Relaxed crystal structures

Rb2BaCr2O8 (R-3m), relaxed in r2SCAN+rVV10:
{"group": "R-3m", "cell": {"a": 5.732, "c": 22.14}, "sites": [["Rb", "6c", 0, 0, 0.2005], ["Ba", "3a", 0, 0, 0], ["Cr", "6c", 0, 0, 0.4032], ["O", "6c", 0, 0, 0.3293], ["O", "18h", 0.1561, 0.8439, 0.5722]]}

RbCrMo2O8 (P-3), relaxed in r2SCAN+rVV10:
{"group": "P-3", "cell": {"a": 5.399, "c": 7.508}, "sites": [["Rb", "1b", 0, 0, 0.5], ["Cr", "1a", 0, 0, 0], ["Mo", "2d", "1/3", "2/3", 0.2228], ["O", "2d", "1/3", "2/3", 0.4523], ["O", "6g", 0.0649, 0.3194, 0.1527]]}

RbCrTi3O8 (Cm), relaxed in r2SCAN+rVV10:
{"group": "Cm", "cell": {"a": 14.186, "b": 2.981, "c": 10.101, "beta": 135.09}, "sites": [["Rb", "2a", 0, 0.5, 0], ["Cr", "2a", 0.1687, 0, 0.8184], ["Ti", "2a", 0.8318, 0, 0.1725], ["Ti", "2a", 0.3564, 0, 0.5163], ["Ti", "2a", 0.6543, 0, 0.4892], ["O", "2a", 0.2033, 0, 0.0473], ["O", "2a", 0.8008, 0, 0.9553], ["O", "2a", 0.1559, 0, 0.3608], ["O", "2a", 0.848, 0, 0.6394], ["O", "2a", 0.1687, 0, 0.6252], ["O", "2a", 0.8316, 0, 0.3687], ["O", "2a", 0.5401, 0, 0.6999], ["O", "2a", 0.4602, 0, 0.2924]]}

RbCrTi3O8 (P1), relaxed in r2SCAN+rVV10:
{"group": "P1", "cell": {"a": 4.799, "b": 4.799, "c": 8.48, "alpha": 85.18, "beta": 107.43, "gamma": 104.36}, "sites": [["Rb", "1a", 0.4975, 0.75, 0.495], ["Cr", "1a", 0.0711, -0.0147, 0.1189], ["Ti", "1a", 0.5907, 0.4813, 0.1481], ["Ti", "1a", 0.4462, -0.0094, 0.8797], ["Ti", "1a", 0.9497, 0.488, 0.8795], ["O", "1a", 0.4034, 0.2348, 0.2733], ["O", "1a", 0.9006, 0.7321, 0.2732], ["O", "1a", 0.2995, 0.7316, 0.0666], ["O", "1a", 0.7909, 0.2392, 0.0648], ["O", "1a", 0.2242, 0.2324, 0.9406], ["O", "1a", 0.7342, 0.7435, 0.9383], ["O", "1a", 0.1285, 0.7384, 0.741], ["O", "1a", 0.6221, 0.2448, 0.7411]]}

RbMn3CrO8 (R3m), relaxed in r2SCAN+rVV10:
{"group": "R3m", "cell": {"a": 5.712, "c": 20.269}, "sites": [["Rb", "3a", 0, 0, 0.168], ["Cr", "3a", 0, 0, -0.0008], ["Mn", "9b", 0.4998, 0.5002, 0.0023], ["O", "3a", 0, 0, 0.384], ["O", "3a", 0, 0, 0.6205], ["O", "9b", 0.8298, 0.1702, 0.0495], ["O", "9b", 0.1731, 0.8269, 0.9531]]}

RbCr3O8 (C2/m), relaxed in r2SCAN+rVV10:
{"group": "C2/m", "cell": {"a": 8.438, "b": 5.438, "c": 7.886, "beta": 96.94}, "sites": [["Rb", "2c", 0, 0, 0.5], ["Cr", "2a", 0, 0, 0], ["Cr", "4i", 0.3815, 0, 0.1957], ["O", "4i", 0.2292, 0, 0.0459], ["O", "4i", 0.3263, 0, 0.3825], ["O", "8j", 0.4912, 0.2513, 0.1752]]}

RbMn3CrO8 (P-3m1), relaxed in r2SCAN+rVV10:
{"group": "P-3m1", "cell": {"a": 5.706, "c": 6.764}, "sites": [["Rb", "1b", 0, 0, 0.5], ["Cr", "1a", 0, 0, 0], ["Mn", "3e", 0.5, 0, 0], ["O", "2d", "1/3", "2/3", 0.145], ["O", "6i", 0.8287, 0.1713, 0.1448]]}

RbMn3CrO8 (Cm), relaxed in r2SCAN+rVV10:
{"group": "Cm", "cell": {"a": 13.785, "b": 2.901, "c": 9.793, "beta": 135.12}, "sites": [["Rb", "2a", 0, 0.5, 0], ["Cr", "2a", 0.1672, 0, 0.8192], ["Mn", "2a", 0.8357, 0, 0.1839], ["Mn", "2a", 0.3517, 0, 0.5163], ["Mn", "2a", 0.653, 0, 0.4857], ["O", "2a", 0.2073, 0, 0.0582], ["O", "2a", 0.8038, 0, 0.9632], ["O", "2a", 0.1542, 0, 0.3567], ["O", "2a", 0.846, 0, 0.6411], ["O", "2a", 0.1689, 0, 0.6222], ["O", "2a", 0.8357, 0, 0.3788], ["O", "2a", 0.5372, 0, 0.7011], ["O", "2a", 0.4611, 0, 0.2998]]}

RbMn3CrO8 (P2/m), relaxed in r2SCAN+rVV10:
{"group": "P2/m", "cell": {"a": 4.928, "b": 5.695, "c": 6.994, "beta": 105.13}, "sites": [["Rb", "1g", 0.5, 0, 0.5], ["Cr", "1a", 0, 0, 0], ["Mn", "1b", 0, 0.5, 0], ["Mn", "2j", 0.5, 0.2499, 0], ["O", "2m", 0.7093, 0, 0.1483], ["O", "2n", 0.7207, 0.5, 0.1438], ["O", "4o", 0.2263, 0.2579, 0.1461]]}
